Relaxed point defects in Sr2Pd2Al (Fdd2)

Each is one defect in a periodic cell, named by the atoms that it adds and removes. Nearby atoms may have rearranged, and its site needn't be the most stable one. Unless it was free, the lattice is the bulk crystal's, which may come from another functional.

One Pd vacancy (Al10Pd19Sr20), relaxed in r2SCAN:
49
Lattice="0 7.8493 -15.1091 -5.1986 0 -15.1091 0 0 30.2182" pbc="T T T"
Al -5.161 7.848 -22.511
Sr -3.462 7.066 -19.644
Pd -3.573 5.937 -16.667
Sr -4.399 3.126 -15.106
Sr -3.506 7.044 -13.59
Pd -0.898 5.911 -12.1
Al -2.519 3.923 -11.894
Pd -3.537 5.893 -10.633
Al -5.164 7.833 -10.394
Sr -0.8 4.703 -9.056
Sr -4.278 3.155 -9.021
Sr -3.42 7.061 -7.552
Pd -4.248 2.008 -6.079
Pd -0.912 5.837 -6.097
Al -2.584 3.929 -5.864
Pd -1.677 1.911 -4.575
Pd -3.536 5.938 -4.576
Sr -4.376 3.165 -3.017
Sr -0.873 4.699 -3.013
Sr -1.797 0.765 -1.531
Sr -3.485 7.088 -1.496
Pd -4.35 2.043 -0.073
Pd -0.96 5.845 -0.025
Al -2.646 3.948 0.188
Pd -1.799 1.843 1.383
Pd -3.549 6.007 1.485
Al -0.091 0.008 1.586
Sr -4.335 3.177 3.024
Sr -0.852 4.652 3
Sr -1.778 0.747 4.521
Sr -3.392 7.095 4.54
Pd -4.197 1.982 6.035
Pd -0.904 5.809 5.97
Al -2.547 3.899 6.198
Pd -1.618 1.906 7.51
Pd -3.494 5.925 7.491
Sr -4.332 3.153 9.072
Sr -0.842 4.694 9.067
Sr -1.754 0.764 10.575
Pd -4.296 2.019 12.037
Pd -0.957 5.837 12.038
Al -2.626 3.927 12.266
Pd -1.721 1.908 13.547
Al -0.043 0.005 13.781
Sr -0.905 4.689 15.126
Sr -1.782 0.83 16.646
Pd -1.544 1.962 19.661
Sr -1.712 0.753 22.683
Al -0.006 -0.001 25.857
